Relaxed structures: P4/mmm NbRu(101) on P42/mnm IrO2(100)

1 cell of NbRu(101) on 1 of IrO2(100), with [010] along [001]; the film is strained by +4.0% and −1.9% in the plane and −1.1% along its normal. The learned potential PET-MAD placed the film on the substrate, for up to three pairs of terminations. DFT then relaxed up to 6 Å on each side of the interface, with the rest of the substrate held and the rest of the film rigid, and the same atoms of each slab alone.

The slab of P42/mnm IrO2(100) alone (6 Ir and 12 O atoms), relaxed in r2SCAN+rVV10:
18
Lattice="3.1588 0 0 0 4.4701 0 0 0 26.88" pbc="T T F"
O 3.157 1.662 6.819
Ir 1.576 2.199 7.821
O 3.156 3.123 8.671
O 1.58 0.891 9.22
Ir 0 0.009 10.063
O 1.58 3.613 10.934
O 3.158 1.378 11.454
Ir 1.579 2.235 12.321
O 0 3.09 13.175
O 1.579 0.855 13.701
Ir 0 4.465 14.553
O 1.579 3.599 15.395
O 0 1.355 15.958
Ir 1.579 2.231 16.807
O 0 3.164 17.59
O 1.58 0.91 18.233
Ir 0 4.439 19.034
O 1.58 3.721 19.931

The strained slab of P4/mmm NbRu(101) alone (6 Nb and 6 Ru atoms), relaxed in r2SCAN+rVV10:
12
Lattice="3.1588 0 0 0 4.4701 0 0 0 25.6" pbc="T T F"
Nb 0.002 1.853 7.118
Ru 1.581 4.107 7.399
Ru 1.581 1.833 9.373
Nb 0.002 4.067 9.422
Ru 1.581 4.104 11.514
Nb 0.002 1.876 11.775
Nb 0.002 0.204 13.907
Ru 1.581 2.439 13.907
Nb 0.004 2.476 16.137
Ru 1.579 0.244 16.187
Ru 1.589 2.486 18.191
Nb 0.004 0.24 18.4
